Relaxed crystal structures

YGa (Cmcm), relaxed in r2SCAN:
{"group": "Cmcm", "cell": {"a": 4.32, "b": 10.872, "c": 4.07}, "sites": [["Y", "4c", 0, 0.1394, 0.25], ["Ga", "4c", 0, 0.4261, 0.25]]}

TiB (Cmcm), relaxed in r2SCAN:
{"group": "Cmcm", "cell": {"a": 3.279, "b": 8.469, "c": 3.048}, "sites": [["Ti", "4c", 0, 0.1438, 0.25], ["B", "4c", 0, 0.4415, 0.25]]}

CaAg (Cmcm), relaxed in r2SCAN:
{"group": "Cmcm", "cell": {"a": 4.103, "b": 11.287, "c": 4.63}, "sites": [["Ca", "4c", 0, 0.1416, 0.25], ["Ag", "4c", 0, 0.4267, 0.25]]}

CaCu (Cmcm), relaxed in r2SCAN:
{"group": "Cmcm", "cell": {"a": 4.16, "b": 10.742, "c": 4.224}, "sites": [["Ca", "4c", 0, 0.1419, 0.25], ["Cu", "4c", 0, 0.4424, 0.25]]}

YbCu (Cmcm), relaxed in r2SCAN:
{"group": "Cmcm", "cell": {"a": 3.921, "b": 10.476, "c": 4.191}, "sites": [["Yb", "4c", 0, 0.1416, 0.25], ["Cu", "4c", 0, 0.4343, 0.25]]}

SrCu (Cmcm), relaxed in r2SCAN:
{"group": "Cmcm", "cell": {"a": 4.443, "b": 11.641, "c": 4.375}, "sites": [["Sr", "4c", 0, 0.1391, 0.25], ["Cu", "4c", 0, 0.4488, 0.25]]}
